Relaxed structures from a DFT study of an adlayer of EtCp on Ir(111)

They can include metastable forms and reference structures, such as a clean host or a free molecule. Learned potentials proposed many of the starting structures, and made any amorphous part.

A slab (C28H36Ir150), relaxed in rev-vdW-DF2 with the first 100 atoms held:
214
Lattice="13.643 0 0 -6.8215 11.8152 0 0 0 32.5" pbc="T T F"
Ir 1.364 0.788 6
Ir 4.093 0.788 6
Ir 6.821 0.788 6
Ir 9.55 0.788 6
Ir 12.279 0.788 6
Ir 0 3.151 6
Ir 2.729 3.151 6
Ir 5.457 3.151 6
Ir 8.186 3.151 6
Ir 10.914 3.151 6
Ir -1.364 5.514 6
Ir 1.364 5.514 6
Ir 4.093 5.514 6
Ir 6.822 5.514 6
Ir 9.55 5.514 6
Ir -2.729 7.877 6
Ir 0 7.877 6
Ir 2.729 7.877 6
Ir 5.457 7.877 6
Ir 8.186 7.877 6
Ir -4.093 10.24 6
Ir -1.364 10.24 6
Ir 1.364 10.24 6
Ir 4.093 10.24 6
Ir 6.822 10.24 6
Ir 0 0 8.228
Ir 2.729 0 8.228
Ir 5.457 0 8.228
Ir 8.186 0 8.228
Ir 10.914 0 8.228
Ir -1.364 2.363 8.228
Ir 1.364 2.363 8.228
Ir 4.093 2.363 8.228
Ir 6.822 2.363 8.228
Ir 9.55 2.363 8.228
Ir -2.729 4.726 8.228
Ir 0 4.726 8.228
Ir 2.729 4.726 8.228
Ir 5.457 4.726 8.228
Ir 8.186 4.726 8.228
Ir -4.093 7.089 8.228
Ir -1.364 7.089 8.228
Ir 1.364 7.089 8.228
Ir 4.093 7.089 8.228
Ir 6.821 7.089 8.228
Ir -5.457 9.452 8.228
Ir -2.729 9.452 8.228
Ir 0 9.452 8.228
Ir 2.729 9.452 8.228
Ir 5.457 9.452 8.228
Ir 0 1.575 10.456
Ir 2.729 1.575 10.456
Ir 5.457 1.575 10.456
Ir 8.186 1.575 10.456
Ir 10.914 1.575 10.456
Ir -1.364 3.938 10.456
Ir 1.364 3.938 10.456
Ir 4.093 3.938 10.456
Ir 6.822 3.938 10.456
Ir 9.55 3.938 10.456
Ir -2.729 6.301 10.456
Ir 0 6.301 10.456
Ir 2.729 6.301 10.456
Ir 5.457 6.301 10.456
Ir 8.186 6.301 10.456
Ir -4.093 8.665 10.456
Ir -1.364 8.665 10.456
Ir 1.364 8.665 10.456
Ir 4.093 8.665 10.456
Ir 6.821 8.665 10.456
Ir -5.457 11.027 10.456
Ir -2.729 11.027 10.456
Ir 0 11.027 10.456
Ir 2.729 11.027 10.456
Ir 5.457 11.027 10.456
Ir 1.364 0.788 12.684
Ir 4.093 0.788 12.684
Ir 6.821 0.788 12.684
Ir 9.55 0.788 12.684
Ir 12.279 0.788 12.684
Ir 0 3.151 12.684
Ir 2.729 3.151 12.684
Ir 5.457 3.151 12.684
Ir 8.186 3.151 12.684
Ir 10.914 3.151 12.684
Ir -1.364 5.514 12.684
Ir 1.364 5.514 12.684
Ir 4.093 5.514 12.684
Ir 6.822 5.514 12.684
Ir 9.55 5.514 12.684
Ir -2.729 7.877 12.684
Ir 0 7.877 12.684
Ir 2.729 7.877 12.684
Ir 5.457 7.877 12.684
Ir 8.186 7.877 12.684
Ir -4.093 10.24 12.684
Ir -1.364 10.24 12.684
Ir 1.364 10.24 12.684
Ir 4.093 10.24 12.684
Ir 6.822 10.24 12.684
Ir 2.729 0.012 14.907
Ir 5.462 0.009 14.891
Ir 8.185 0.027 14.901
Ir 10.91 0.027 14.899
Ir 1.384 2.355 14.904
Ir 4.093 2.366 14.906
Ir 6.822 2.358 14.929
Ir 9.547 2.367 14.911
Ir 12.262 2.359 14.907
Ir 0.003 4.741 14.914
Ir 2.752 4.714 14.903
Ir 5.454 4.725 14.924
Ir 8.195 4.739 14.93
Ir 10.905 4.732 14.915
Ir -1.364 7.088 14.91
Ir 1.349 7.075 14.896
Ir 4.105 7.079 14.89
Ir 6.828 7.088 14.909
Ir 9.539 7.074 14.924
Ir -2.716 9.445 14.919
Ir -0.02 9.443 14.904
Ir 5.474 9.446 14.901
Ir 8.175 9.433 14.906
Ir 2.725 9.454 14.896
Ir -6.818 11.814 14.871
Ir -1.325 3.916 17.034
Ir 1.357 3.944 17.037
Ir 6.822 3.941 17.029
Ir 2.737 6.313 17.05
Ir -4.09 8.694 17.036
Ir 1.401 8.68 17.04
Ir 4.059 8.687 17.041
Ir 2.724 10.996 17.038
Ir -0.005 1.55 17.053
Ir 5.452 1.55 17.133
Ir 9.558 3.94 17.13
Ir -2.715 6.291 17.132
Ir 5.427 6.312 17.124
Ir -5.48 11.04 17.058
Ir -2.73 11.01 17.051
Ir -0.01 11.034 17.056
Ir 5.47 11.04 17.05
Ir 2.687 1.545 17.302
Ir 8.178 1.555 17.282
Ir 10.954 1.556 17.308
Ir 4.076 3.948 17.29
Ir 0.036 6.289 17.27
Ir 8.187 6.317 17.305
Ir -1.366 8.7 17.303
Ir 6.8 8.718 17.289
C 4.964 1.828 19.185
C 9.564 3.384 19.184
C -2.175 6.528 19.184
C 5.861 6.606 19.178
C 8.841 1.099 19.318
C 3.591 1.245 19.276
C 8.385 2.463 19.265
C 10.753 2.482 19.28
C 4.751 3.309 19.269
C 3.339 3.591 19.321
C -0.777 6 19.262
C 7.253 6.064 19.276
C 0.149 7.1 19.3
C 8.186 7.156 19.331
C -2.023 8.014 19.282
C 6.025 8.087 19.259
C -0.63 8.38 19.349
C 10.339 1.101 19.36
C 2.597 2.288 19.359
C 7.42 8.442 19.359
H 5.224 8.726 19.64
H 3.429 0.241 19.678
H 7.436 2.79 19.688
H 11.701 2.834 19.695
H 5.503 3.97 19.701
H -0.563 5.014 19.681
H 7.458 5.087 19.716
H 1.153 7.042 19.726
H -2.808 8.644 19.708
H 8.271 0.284 19.77
H 5.731 1.384 19.835
H 0.61 2.938 19.843
H 9.557 4.267 19.837
H 2.914 4.489 19.775
H -2.903 6.042 19.847
H 5.085 6.159 19.814
H 9.155 7.09 19.821
H 0.914 9.783 19.84
H -4.72 9.911 19.818
H 3.928 10.866 19.839
H 12.154 0.12 19.928
H 0.846 1.19 19.915
H -0.728 10.438 19.932
H 7.264 10.487 19.958
C 11.078 0.055 20.16
C 1.322 2.155 20.158
C -0.117 9.548 20.158
C 7.915 9.621 20.163
C 10.849 0.232 21.668
C 1.586 2.25 21.667
C -0.15 9.247 21.664
C 7.932 9.319 21.668
H 9.782 0.146 21.925
H 2.044 3.214 21.936
H 0.466 8.368 21.91
H 8.6 8.475 21.904
H 11.199 1.219 22.008
H 2.267 1.451 21.999
H -1.178 9.043 22.003
H 6.924 9.059 22.029
H 0.647 2.153 22.233
H 0.236 10.101 22.241
H -5.361 10.194 22.237
H 4.573 11.278 22.237

A slab (C28H36Ir150), relaxed in rev-vdW-DF2 with the first 100 atoms held:
214
Lattice="13.643 0 0 -6.8215 11.8152 0 0 0 32.5" pbc="T T F"
Ir 1.364 0.788 6
Ir 4.093 0.788 6
Ir 6.821 0.788 6
Ir 9.55 0.788 6
Ir 12.279 0.788 6
Ir 0 3.151 6
Ir 2.729 3.151 6
Ir 5.457 3.151 6
Ir 8.186 3.151 6
Ir 10.914 3.151 6
Ir -1.364 5.514 6
Ir 1.364 5.514 6
Ir 4.093 5.514 6
Ir 6.822 5.514 6
Ir 9.55 5.514 6
Ir -2.729 7.877 6
Ir 0 7.877 6
Ir 2.729 7.877 6
Ir 5.457 7.877 6
Ir 8.186 7.877 6
Ir -4.093 10.24 6
Ir -1.364 10.24 6
Ir 1.364 10.24 6
Ir 4.093 10.24 6
Ir 6.822 10.24 6
Ir 0 0 8.228
Ir 2.729 0 8.228
Ir 5.457 0 8.228
Ir 8.186 0 8.228
Ir 10.914 0 8.228
Ir -1.364 2.363 8.228
Ir 1.364 2.363 8.228
Ir 4.093 2.363 8.228
Ir 6.822 2.363 8.228
Ir 9.55 2.363 8.228
Ir -2.729 4.726 8.228
Ir 0 4.726 8.228
Ir 2.729 4.726 8.228
Ir 5.457 4.726 8.228
Ir 8.186 4.726 8.228
Ir -4.093 7.089 8.228
Ir -1.364 7.089 8.228
Ir 1.364 7.089 8.228
Ir 4.093 7.089 8.228
Ir 6.821 7.089 8.228
Ir -5.457 9.452 8.228
Ir -2.729 9.452 8.228
Ir 0 9.452 8.228
Ir 2.729 9.452 8.228
Ir 5.457 9.452 8.228
Ir 0 1.575 10.456
Ir 2.729 1.575 10.456
Ir 5.457 1.575 10.456
Ir 8.186 1.575 10.456
Ir 10.914 1.575 10.456
Ir -1.364 3.938 10.456
Ir 1.364 3.938 10.456
Ir 4.093 3.938 10.456
Ir 6.822 3.938 10.456
Ir 9.55 3.938 10.456
Ir -2.729 6.301 10.456
Ir 0 6.301 10.456
Ir 2.729 6.301 10.456
Ir 5.457 6.301 10.456
Ir 8.186 6.301 10.456
Ir -4.093 8.665 10.456
Ir -1.364 8.665 10.456
Ir 1.364 8.665 10.456
Ir 4.093 8.665 10.456
Ir 6.821 8.665 10.456
Ir -5.457 11.027 10.456
Ir -2.729 11.027 10.456
Ir 0 11.027 10.456
Ir 2.729 11.027 10.456
Ir 5.457 11.027 10.456
Ir 1.364 0.788 12.684
Ir 4.093 0.788 12.684
Ir 6.821 0.788 12.684
Ir 9.55 0.788 12.684
Ir 12.279 0.788 12.684
Ir 0 3.151 12.684
Ir 2.729 3.151 12.684
Ir 5.457 3.151 12.684
Ir 8.186 3.151 12.684
Ir 10.914 3.151 12.684
Ir -1.364 5.514 12.684
Ir 1.364 5.514 12.684
Ir 4.093 5.514 12.684
Ir 6.822 5.514 12.684
Ir 9.55 5.514 12.684
Ir -2.729 7.877 12.684
Ir 0 7.877 12.684
Ir 2.729 7.877 12.684
Ir 5.457 7.877 12.684
Ir 8.186 7.877 12.684
Ir -4.093 10.24 12.684
Ir -1.364 10.24 12.684
Ir 1.364 10.24 12.684
Ir 4.093 10.24 12.684
Ir 6.822 10.24 12.684
Ir 2.73 0.012 14.909
Ir 5.462 0.009 14.892
Ir 8.183 0.026 14.903
Ir 10.909 0.027 14.899
Ir 1.384 2.354 14.902
Ir 4.093 2.366 14.906
Ir 6.822 2.357 14.93
Ir 9.546 2.366 14.911
Ir 12.261 2.359 14.906
Ir 0.003 4.736 14.908
Ir 2.751 4.716 14.899
Ir 5.454 4.726 14.923
Ir 8.195 4.74 14.93
Ir 10.904 4.732 14.914
Ir -1.364 7.089 14.91
Ir 1.347 7.076 14.897
Ir 4.105 7.08 14.889
Ir 6.828 7.089 14.909
Ir 9.54 7.075 14.924
Ir -2.714 9.444 14.923
Ir -0.022 9.442 14.907
Ir 5.475 9.446 14.901
Ir 8.176 9.434 14.906
Ir 2.724 9.455 14.895
Ir -6.818 11.813 14.871
Ir -1.325 3.912 17.03
Ir 1.357 3.942 17.032
Ir 6.822 3.943 17.029
Ir 2.738 6.316 17.047
Ir -4.083 8.693 17.039
Ir 1.397 8.681 17.041
Ir 4.059 8.687 17.041
Ir 2.725 10.996 17.039
Ir 5.471 11.04 17.05
Ir -0.004 1.549 17.052
Ir 5.452 1.556 17.138
Ir 9.557 3.94 17.13
Ir -2.716 6.296 17.127
Ir 5.428 6.317 17.123
Ir -5.478 11.041 17.058
Ir -2.728 11.009 17.054
Ir -0.009 11.032 17.062
Ir 2.69 1.545 17.301
Ir 8.177 1.555 17.282
Ir 10.955 1.557 17.306
Ir 4.074 3.955 17.28
Ir 0.036 6.284 17.257
Ir 8.188 6.318 17.305
Ir -1.358 8.7 17.346
Ir 6.803 8.719 17.287
C 4.956 1.865 19.186
C 9.563 3.382 19.184
C -0.796 5.934 19.24
C -2.18 6.493 19.179
C 5.863 6.616 19.177
C 8.843 1.097 19.318
C 3.586 1.272 19.279
C 8.385 2.46 19.265
C 10.753 2.481 19.28
C 4.733 3.344 19.263
C 3.32 3.616 19.311
C 7.253 6.069 19.276
C 0.156 7.01 19.295
C 8.19 7.159 19.33
C -1.997 7.974 19.311
C 6.032 8.097 19.259
C 10.341 1.1 19.359
C 2.586 2.309 19.354
C -0.595 8.303 19.396
C 7.428 8.447 19.357
H -0.6 4.934 19.635
H 5.232 8.739 19.638
H 3.427 0.271 19.688
H 7.435 2.786 19.689
H 11.701 2.833 19.695
H 5.481 4.008 19.696
H 7.454 5.091 19.715
H 1.156 6.924 19.726
H -1.238 11.04 19.665
H 8.275 0.28 19.768
H 5.724 1.438 19.842
H 0.598 2.951 19.842
H 9.555 4.263 19.839
H 2.887 4.515 19.757
H -2.916 6.009 19.834
H 5.085 6.173 19.814
H 9.159 7.09 19.82
H -2.775 8.602 19.751
H 0.936 9.74 19.829
H -4.697 9.9 19.812
H 3.918 10.865 19.85
H 12.156 0.106 19.909
H 0.835 1.204 19.901
H 7.294 10.501 19.936
C 11.082 0.054 20.158
C 1.311 2.167 20.152
C 7.931 9.627 20.154
C -0.004 9.377 20.283
C -0.927 10.544 20.599
H -1.834 10.213 21.132
H 0.286 8.871 21.226
H -0.419 11.284 21.238
C 10.879 0.245 21.667
C 1.573 2.252 21.662
C 7.936 9.341 21.662
H 9.814 0.18 21.94
H 2.033 3.214 21.937
H 8.585 8.485 21.908
H 11.25 1.228 21.995
H 2.253 1.45 21.989
H 6.922 9.106 22.022
H 0.634 2.152 22.226
H -5.34 10.214 22.223
H 4.598 11.287 22.233

A slab (C28H36Ir150), relaxed in rev-vdW-DF2 with the first 100 atoms held:
214
Lattice="13.643 0 0 -6.8215 11.8152 0 0 0 32.5" pbc="T T F"
Ir 1.364 0.788 6
Ir 4.093 0.788 6
Ir 6.821 0.788 6
Ir 9.55 0.788 6
Ir 12.279 0.788 6
Ir 0 3.151 6
Ir 2.729 3.151 6
Ir 5.457 3.151 6
Ir 8.186 3.151 6
Ir 10.914 3.151 6
Ir -1.364 5.514 6
Ir 1.364 5.514 6
Ir 4.093 5.514 6
Ir 6.822 5.514 6
Ir 9.55 5.514 6
Ir -2.729 7.877 6
Ir 0 7.877 6
Ir 2.729 7.877 6
Ir 5.457 7.877 6
Ir 8.186 7.877 6
Ir -4.093 10.24 6
Ir -1.364 10.24 6
Ir 1.364 10.24 6
Ir 4.093 10.24 6
Ir 6.822 10.24 6
Ir 0 0 8.228
Ir 2.729 0 8.228
Ir 5.457 0 8.228
Ir 8.186 0 8.228
Ir 10.914 0 8.228
Ir -1.364 2.363 8.228
Ir 1.364 2.363 8.228
Ir 4.093 2.363 8.228
Ir 6.822 2.363 8.228
Ir 9.55 2.363 8.228
Ir -2.729 4.726 8.228
Ir 0 4.726 8.228
Ir 2.729 4.726 8.228
Ir 5.457 4.726 8.228
Ir 8.186 4.726 8.228
Ir -4.093 7.089 8.228
Ir -1.364 7.089 8.228
Ir 1.364 7.089 8.228
Ir 4.093 7.089 8.228
Ir 6.821 7.089 8.228
Ir -5.457 9.452 8.228
Ir -2.729 9.452 8.228
Ir 0 9.452 8.228
Ir 2.729 9.452 8.228
Ir 5.457 9.452 8.228
Ir 0 1.575 10.456
Ir 2.729 1.575 10.456
Ir 5.457 1.575 10.456
Ir 8.186 1.575 10.456
Ir 10.914 1.575 10.456
Ir -1.364 3.938 10.456
Ir 1.364 3.938 10.456
Ir 4.093 3.938 10.456
Ir 6.822 3.938 10.456
Ir 9.55 3.938 10.456
Ir -2.729 6.301 10.456
Ir 0 6.301 10.456
Ir 2.729 6.301 10.456
Ir 5.457 6.301 10.456
Ir 8.186 6.301 10.456
Ir -4.093 8.665 10.456
Ir -1.364 8.665 10.456
Ir 1.364 8.665 10.456
Ir 4.093 8.665 10.456
Ir 6.821 8.665 10.456
Ir -5.457 11.027 10.456
Ir -2.729 11.027 10.456
Ir 0 11.027 10.456
Ir 2.729 11.027 10.456
Ir 5.457 11.027 10.456
Ir 1.364 0.788 12.684
Ir 4.093 0.788 12.684
Ir 6.821 0.788 12.684
Ir 9.55 0.788 12.684
Ir 12.279 0.788 12.684
Ir 0 3.151 12.684
Ir 2.729 3.151 12.684
Ir 5.457 3.151 12.684
Ir 8.186 3.151 12.684
Ir 10.914 3.151 12.684
Ir -1.364 5.514 12.684
Ir 1.364 5.514 12.684
Ir 4.093 5.514 12.684
Ir 6.822 5.514 12.684
Ir 9.55 5.514 12.684
Ir -2.729 7.877 12.684
Ir 0 7.877 12.684
Ir 2.729 7.877 12.684
Ir 5.457 7.877 12.684
Ir 8.186 7.877 12.684
Ir -4.093 10.24 12.684
Ir -1.364 10.24 12.684
Ir 1.364 10.24 12.684
Ir 4.093 10.24 12.684
Ir 6.822 10.24 12.684
Ir 10.916 0.001 14.909
Ir 1.361 2.374 14.915
Ir 4.094 2.361 14.874
Ir 6.827 2.379 14.906
Ir 9.559 2.369 14.911
Ir 12.275 2.36 14.912
Ir -0.003 4.724 14.907
Ir 2.709 4.715 14.899
Ir 5.48 4.715 14.9
Ir 8.187 4.73 14.91
Ir 10.912 4.719 14.911
Ir -1.357 7.077 14.907
Ir 1.344 7.074 14.897
Ir 4.093 7.089 14.896
Ir 6.847 7.082 14.899
Ir 0.001 9.447 14.875
Ir -5.444 9.453 14.912
Ir -2.744 9.462 14.915
Ir 2.733 9.474 14.895
Ir 5.465 9.476 14.904
Ir -4.099 11.801 14.908
Ir -1.388 11.806 14.917
Ir 1.375 11.814 14.899
Ir 6.805 11.805 14.931
Ir 9.536 7.103 14.953
Ir 0.03 1.555 17.041
Ir 8.152 1.558 17.03
Ir -2.71 6.311 17.033
Ir 2.763 6.315 17.035
Ir 5.43 6.317 17.037
Ir 4.095 8.627 17.038
Ir -1.315 8.667 17.046
Ir 6.804 8.654 17.047
Ir 0.003 11.015 17.045
Ir 2.752 1.605 17.055
Ir 5.448 1.588 17.069
Ir 10.917 1.577 17.125
Ir -1.367 3.935 17.132
Ir 4.091 3.924 17.052
Ir 9.553 3.931 17.128
Ir 1.355 8.673 17.053
Ir -5.455 11.026 17.126
Ir 1.392 3.923 17.282
Ir 6.781 3.909 17.302
Ir 0.01 6.332 17.307
Ir 8.179 6.309 17.28
Ir -4.051 8.657 17.287
Ir 2.684 11.018 17.257
Ir 5.464 10.999 17.322
Ir -2.678 11.078 17.31
C 9.667 0.161 19.245
C 10.882 1.031 19.178
C -0.879 4.202 19.183
C 9.064 4.211 19.18
C -4.963 10.726 19.18
C 12.034 0.08 19.291
C 0.501 3.627 19.267
C 7.694 3.619 19.275
C 1.466 4.692 19.318
C -0.675 5.683 19.281
C 8.841 5.69 19.264
C 7.428 5.961 19.312
C -3.26 9.046 19.31
C -4.682 9.256 19.268
C 3.24 10.597 19.304
C -3.623 11.369 19.275
C 6.694 4.657 19.355
C 0.732 5.998 19.358
C -2.578 10.379 19.375
C 4.734 10.534 19.367
H 8.711 0.531 19.621
H 12.977 0.406 19.737
H 3.307 0.573 19.65
H 5.9 0.811 19.744
H 0.682 2.628 19.669
H 7.532 2.621 19.688
H -1.443 6.329 19.715
H 9.599 6.351 19.689
H 8.249 8.56 19.712
H 2.632 9.807 19.749
H -0.461 10.114 19.657
H 10.898 1.914 19.828
H -1.642 3.761 19.837
H 9.835 3.786 19.836
H 2.457 4.595 19.766
H 4.714 5.32 19.835
H 6.984 6.851 19.764
H 2.325 7.355 19.825
H -2.79 8.173 19.77
H 4.985 8.461 19.846
H -5.748 11.129 19.833
H 4.943 3.568 19.94
H 0.706 8.056 19.951
H 6.449 9.429 20.025
C 5.422 4.537 20.161
C 1.293 7.147 20.162
C 5.364 9.439 20.193
C -1.321 10.54 20.207
C 5.814 0.157 20.63
H -1.45 9.911 21.112
H 6.768 0.195 21.179
H 5.033 0.569 21.288
C 5.694 4.665 21.667
C 1.282 6.843 21.667
C 5.067 9.62 21.689
H 6.16 5.634 21.909
H 1.883 5.95 21.9
H 3.984 9.611 21.886
H 6.372 3.87 22.015
H 0.258 6.662 22.028
H 5.469 10.576 22.059
H 4.758 4.59 22.24
H 1.701 7.687 22.238
H 5.522 8.808 22.276

A slab (C35H45Ir150), relaxed in rev-vdW-DF2 with the first 100 atoms held:
230
Lattice="13.643 0 0 -6.8215 11.8152 0 0 0 32.5" pbc="T T F"
Ir 1.364 0.788 6
Ir 4.093 0.788 6
Ir 6.821 0.788 6
Ir 9.55 0.788 6
Ir 12.279 0.788 6
Ir 0 3.151 6
Ir 2.729 3.151 6
Ir 5.457 3.151 6
Ir 8.186 3.151 6
Ir 10.914 3.151 6
Ir -1.364 5.514 6
Ir 1.364 5.514 6
Ir 4.093 5.514 6
Ir 6.822 5.514 6
Ir 9.55 5.514 6
Ir -2.729 7.877 6
Ir 0 7.877 6
Ir 2.729 7.877 6
Ir 5.457 7.877 6
Ir 8.186 7.877 6
Ir -4.093 10.24 6
Ir -1.364 10.24 6
Ir 1.364 10.24 6
Ir 4.093 10.24 6
Ir 6.822 10.24 6
Ir 0 0 8.228
Ir 2.729 0 8.228
Ir 5.457 0 8.228
Ir 8.186 0 8.228
Ir 10.914 0 8.228
Ir -1.364 2.363 8.228
Ir 1.364 2.363 8.228
Ir 4.093 2.363 8.228
Ir 6.822 2.363 8.228
Ir 9.55 2.363 8.228
Ir -2.729 4.726 8.228
Ir 0 4.726 8.228
Ir 2.729 4.726 8.228
Ir 5.457 4.726 8.228
Ir 8.186 4.726 8.228
Ir -4.093 7.089 8.228
Ir -1.364 7.089 8.228
Ir 1.364 7.089 8.228
Ir 4.093 7.089 8.228
Ir 6.821 7.089 8.228
Ir -5.457 9.452 8.228
Ir -2.729 9.452 8.228
Ir 0 9.452 8.228
Ir 2.729 9.452 8.228
Ir 5.457 9.452 8.228
Ir 0 1.575 10.456
Ir 2.729 1.575 10.456
Ir 5.457 1.575 10.456
Ir 8.186 1.575 10.456
Ir 10.914 1.575 10.456
Ir -1.364 3.938 10.456
Ir 1.364 3.938 10.456
Ir 4.093 3.938 10.456
Ir 6.822 3.938 10.456
Ir 9.55 3.938 10.456
Ir -2.729 6.301 10.456
Ir 0 6.301 10.456
Ir 2.729 6.301 10.456
Ir 5.457 6.301 10.456
Ir 8.186 6.301 10.456
Ir -4.093 8.665 10.456
Ir -1.364 8.665 10.456
Ir 1.364 8.665 10.456
Ir 4.093 8.665 10.456
Ir 6.821 8.665 10.456
Ir -5.457 11.027 10.456
Ir -2.729 11.027 10.456
Ir 0 11.027 10.456
Ir 2.729 11.027 10.456
Ir 5.457 11.027 10.456
Ir 1.364 0.788 12.684
Ir 4.093 0.788 12.684
Ir 6.821 0.788 12.684
Ir 9.55 0.788 12.684
Ir 12.279 0.788 12.684
Ir 0 3.151 12.684
Ir 2.729 3.151 12.684
Ir 5.457 3.151 12.684
Ir 8.186 3.151 12.684
Ir 10.914 3.151 12.684
Ir -1.364 5.514 12.684
Ir 1.364 5.514 12.684
Ir 4.093 5.514 12.684
Ir 6.822 5.514 12.684
Ir 9.55 5.514 12.684
Ir -2.729 7.877 12.684
Ir 0 7.877 12.684
Ir 2.729 7.877 12.684
Ir 5.457 7.877 12.684
Ir 8.186 7.877 12.684
Ir -4.093 10.24 12.684
Ir -1.364 10.24 12.684
Ir 1.364 10.24 12.684
Ir 4.093 10.24 12.684
Ir 6.822 10.24 12.684
Ir 2.736 0.014 14.903
Ir 5.474 0 14.933
Ir 9.539 2.349 14.903
Ir 1.356 2.373 14.902
Ir 4.097 2.355 14.91
Ir 6.81 2.365 14.942
Ir 12.26 2.365 14.916
Ir -2.717 4.707 14.905
Ir -0.012 4.731 14.896
Ir 2.72 4.724 14.882
Ir 5.472 4.73 14.911
Ir 8.169 4.724 14.91
Ir -1.354 7.082 14.902
Ir 1.346 7.084 14.9
Ir 4.115 7.085 14.922
Ir 6.821 7.078 14.906
Ir 9.547 7.08 14.895
Ir -2.728 9.443 14.877
Ir -5.457 9.47 14.893
Ir 0.01 9.463 14.9
Ir 2.733 9.467 14.893
Ir 5.461 9.47 14.899
Ir -6.807 11.806 14.913
Ir 4.098 11.811 14.91
Ir 1.371 11.793 14.955
Ir -0.016 1.582 17.009
Ir 9.545 3.911 17.048
Ir 4.062 3.972 17.029
Ir -2.762 6.313 17.035
Ir 2.726 6.327 17.036
Ir -4.098 8.636 17.049
Ir -1.381 8.667 17.047
Ir 1.371 8.657 17.044
Ir 4.091 8.652 17.04
Ir 8.15 1.573 17.073
Ir 10.881 1.58 17.14
Ir 1.353 3.985 17.124
Ir 8.2 6.309 17.128
Ir 6.853 8.692 17.052
Ir -2.711 10.971 17.061
Ir 5.406 1.521 17.188
Ir 2.652 1.664 17.162
Ir -5.39 11.002 17.221
Ir -0.008 11.004 17.246
Ir 5.514 11.021 17.233
Ir -1.411 3.939 17.288
Ir 6.8 3.899 17.279
Ir -0.021 6.35 17.289
Ir 5.418 6.334 17.296
Ir 2.749 10.99 17.323
C 4.443 0.971 19.12
C -2.975 11.397 19.075
C 12.225 0.143 19.215
C 10.996 0.987 19.178
C 2.072 1.119 19.223
C 3.289 1.869 19.225
C 0.859 4.268 19.175
C 7.708 6.031 19.175
H 1.158 10.456 19.235
C -4.49 11.469 19.198
C 9.87 0.015 19.305
C -0.508 3.664 19.252
C 6.102 4.259 19.313
C 7.505 4.552 19.265
C -1.51 4.694 19.34
C 5.352 5.555 19.349
C 0.626 5.747 19.278
C -0.788 5.998 19.31
C 6.333 6.607 19.265
C 5.035 10.574 19.282
H -0.481 8.483 19.445
C 3.553 10.477 19.384
C 0.093 10.655 19.419
H 13.173 0.511 19.602
H 1.138 1.545 19.589
H 3.376 2.893 19.585
H -0.662 2.675 19.684
H 8.265 3.885 19.668
H 1.369 6.42 19.708
H 6.17 7.603 19.685
H 5.66 9.793 19.718
H -2.492 10.628 19.683
H 8.945 0.337 19.775
H 5.284 1.133 19.8
H 5.694 3.364 19.787
H 8.476 6.489 19.811
H -1.257 6.868 19.767
H 10.965 1.85 19.855
H 10.304 3.706 19.876
H 1.61 3.842 19.852
H 3.403 4.852 19.875
H 3.57 6.596 19.901
H 10.25 5.467 19.967
H 2.036 9.004 19.985
C -0.506 9.43 19.979
H 3.711 8.481 20.06
H -4.705 9.563 20.136
C 10.884 4.591 20.177
C 4.089 5.663 20.162
C 3.048 9.34 20.248
H 7.484 10.554 20.25
C -5.063 10.594 20.307
H 7.164 0.841 20.49
C -0.028 11.63 20.522
C -0.933 9.646 21.265
C -0.616 11.024 21.6
C -2.43 4.524 21.675
C 4.367 5.611 21.67
H -2.148 7.927 21.655
C 3.095 9.717 21.736
C -4.64 11.082 21.701
H -3.544 11.145 21.784
H 1.771 0.267 21.913
H -1.85 3.618 21.913
H 4.872 4.674 21.953
H -1.834 5.394 21.992
H 5.011 6.448 21.981
H 4.103 10.05 22.032
H 2.384 10.528 21.954
H 3.428 5.674 22.241
C -1.512 8.637 22.212
H 10.292 4.507 22.277
H 0.213 7.304 22.275
H 2.825 8.852 22.361
H -5.003 10.397 22.482
H -0.805 11.484 22.573
H -2.175 9.144 22.935
C -0.427 7.863 22.976
H 0.22 8.552 23.54
H -0.867 7.148 23.688
